Relaxed structures: monolayer SnS on VTe2

The learned potential PET-MAD placed the sheet on the contact. DFT then relaxed the sheet and the contact's outer planes.

The sheet on a slab of the contact (S14Sn14Te44V22), relaxed in r2SCAN+rVV10:
94
Lattice="3.9593 8.7013 0 -11.878 4.3506 0 0 0 30.835" pbc="T T F"
Te -0.84 1.846 7.125
Te -3.719 3.823 7.125
Te -9.838 4.219 7.125
Te -0.48 5.405 7.125
Te -6.599 5.801 7.125
Te 2.76 6.987 7.125
Te -3.359 7.383 7.125
Te -9.478 7.778 7.125
Te -0.12 8.965 7.125
Te -6.239 9.36 7.125
Te -2.999 10.943 7.125
V -4.919 2.109 8.854
V -1.68 3.691 8.854
V -7.799 4.087 8.854
V 1.56 5.274 8.854
V -4.559 5.669 8.854
V -10.678 6.064 8.854
V -1.32 7.251 8.854
V -7.439 7.647 8.854
V 1.92 8.833 8.854
V -4.199 9.229 8.854
V -7.079 11.206 8.854
Te 0 0 10.559
Te -2.88 1.978 10.559
Te 0.36 3.56 10.559
Te -5.759 3.955 10.559
Te -2.52 5.537 10.559
Te -8.638 5.933 10.559
Te 0.72 7.119 10.559
Te -5.399 7.515 10.559
Te -2.16 9.097 10.559
Te -8.279 9.492 10.559
Te -5.039 11.074 10.559
Te -3.706 3.888 13.918
Te -9.637 4.301 13.895
Te -0.529 5.444 13.93
Te -6.455 5.887 13.888
Te -3.293 7.439 13.909
Te -0.159 9.041 13.944
Te -6.069 9.412 13.891
Te -2.914 11.041 13.956
Te -9.356 7.955 14.056
Te -0.761 1.884 14.204
Te 2.862 7.094 14.252
V -4.929 2.279 15.701
V -1.857 3.851 15.71
V -7.535 4.28 15.673
V 1.304 5.43 15.72
V -4.445 5.756 15.691
V -10.255 6.107 15.65
V -1.389 7.299 15.701
V -7.072 7.703 15.66
V 1.623 9.004 15.741
V -3.993 9.247 15.688
V -6.596 11.238 15.652
Te -11.8 4.434 17.128
Te -8.196 9.654 17.163
Te 0.412 3.567 17.329
Te -2.857 2.132 17.52
Te -5.644 4.109 17.484
Te -2.457 5.664 17.511
Te -8.409 6.117 17.456
Te 0.695 7.223 17.512
Te -5.224 7.647 17.473
Te -2.061 9.21 17.46
Te -4.803 11.203 17.463
Sn -7.773 4.515 20.794
Sn -3.828 4.535 20.799
Sn -11.723 4.589 20.786
Sn 0.151 4.589 20.762
Sn -7.747 8.893 20.785
Sn -3.85 8.896 20.789
Sn 0.15 8.9 20.766
S -5.796 2.742 21.143
S -1.811 2.81 21.145
S 2.155 7.147 21.124
S -9.757 7.16 21.119
S -1.847 7.158 21.122
S -5.796 7.09 21.186
S -5.817 11.501 21.184
S 0.149 0.645 23.346
S -7.785 4.963 23.332
S -3.805 4.965 23.341
S 0.153 4.999 23.322
S -7.773 9.319 23.337
S -3.831 9.32 23.336
S 0.165 9.323 23.316
Sn -5.793 2.35 23.694
Sn -1.824 2.392 23.699
Sn -9.75 6.748 23.677
Sn -5.8 6.703 23.728
Sn -1.833 6.736 23.68
Sn 2.139 6.744 23.68
Sn -5.807 11.076 23.729

The sheet on a slab of the contact (S16Sn16Te48V24), relaxed in r2SCAN+rVV10:
104
Lattice="3.9593 8.7013 0 -11.878 8.7013 0 0 0 30.4998" pbc="T T F"
Te -0.88 1.934 7.087
Te -3.849 4.109 7.087
Te -0.55 5.559 7.087
Te -6.819 6.284 7.087
Te 2.749 7.009 7.087
Te -3.519 7.735 7.087
Te -9.788 8.46 7.087
Te -0.22 9.185 7.087
Te -6.489 9.91 7.087
Te -3.189 11.36 7.087
Te -9.458 12.085 7.087
Te -6.159 13.535 7.087
V -1.76 3.867 8.785
V 1.54 5.317 8.785
V -4.729 6.043 8.785
V -1.43 7.493 8.785
V -7.699 8.218 8.785
V 1.87 8.943 8.785
V -4.399 9.668 8.785
V -10.668 10.393 8.785
V -1.1 11.118 8.785
V -7.369 11.843 8.785
V -4.069 13.294 8.785
V -7.039 15.469 8.785
Te 0 0 10.454
Te -2.97 2.175 10.454
Te 0.33 3.626 10.454
Te -5.939 4.351 10.454
Te -2.64 5.801 10.454
Te -8.909 6.526 10.454
Te 0.66 7.251 10.454
Te -5.609 7.976 10.454
Te -2.31 9.426 10.454
Te -8.579 10.152 10.454
Te -5.279 11.602 10.454
Te -8.249 13.777 10.454
Te -0.901 1.891 13.783
Te -3.869 4.093 13.769
Te -0.585 5.522 13.769
Te -6.794 6.26 13.775
Te 2.743 6.971 13.784
Te -3.524 7.711 13.767
Te -9.76 8.402 13.752
Te -0.252 9.165 13.768
Te -6.456 9.878 13.778
Te -3.177 11.334 13.768
Te -9.449 12.038 13.764
Te -6.123 13.485 13.764
V -1.825 3.817 15.444
V 1.494 5.25 15.409
V -1.465 7.462 15.444
V -7.662 8.186 15.443
V 1.789 8.897 15.432
V -10.646 10.301 15.408
V -7.338 11.801 15.439
V -6.99 15.391 15.425
V -4.715 6.026 15.468
V -4.348 9.625 15.464
V -1.114 11.115 15.457
V -4.012 13.25 15.45
Te 0.317 3.524 17.083
Te 0.638 7.164 17.128
Te -8.576 10.1 17.129
Te -5.263 11.559 17.144
Te -8.268 13.723 17.092
Te -4.927 15.172 17.144
Te -7.936 17.319 17.067
Te -2.635 5.758 17.162
Te -5.604 7.946 17.158
Te -2.29 9.388 17.163
Te 0.969 10.82 17.163
Te -1.969 13.021 17.17
Sn -3.733 4.126 20.43
Sn 0.243 8.531 20.445
Sn 0.252 4.239 20.537
Sn -7.691 8.478 20.492
Sn -3.763 8.498 20.478
Sn -3.772 12.855 20.484
Sn -11.611 8.577 20.604
Sn -7.648 12.862 20.562
S -1.703 2.424 20.843
S -5.722 6.701 20.849
S -1.736 6.777 20.827
S 2.244 6.785 20.836
S -1.771 11.096 20.809
S -9.668 11.141 20.868
S -5.713 11.055 20.921
S -5.721 15.454 20.929
S -3.715 4.588 22.975
S -7.695 8.926 23.037
S -3.722 8.918 23.028
S 0.242 8.961 22.999
S -3.734 13.263 23.038
S 0.24 4.619 23.095
S -7.688 13.306 23.102
S -11.642 8.972 23.156
Sn -1.757 2.034 23.407
Sn -5.71 6.304 23.395
Sn -1.757 6.365 23.386
Sn 2.217 6.389 23.402
Sn -9.645 10.72 23.427
Sn -1.752 10.69 23.366
Sn -5.705 10.648 23.457
Sn -5.69 15.032 23.471
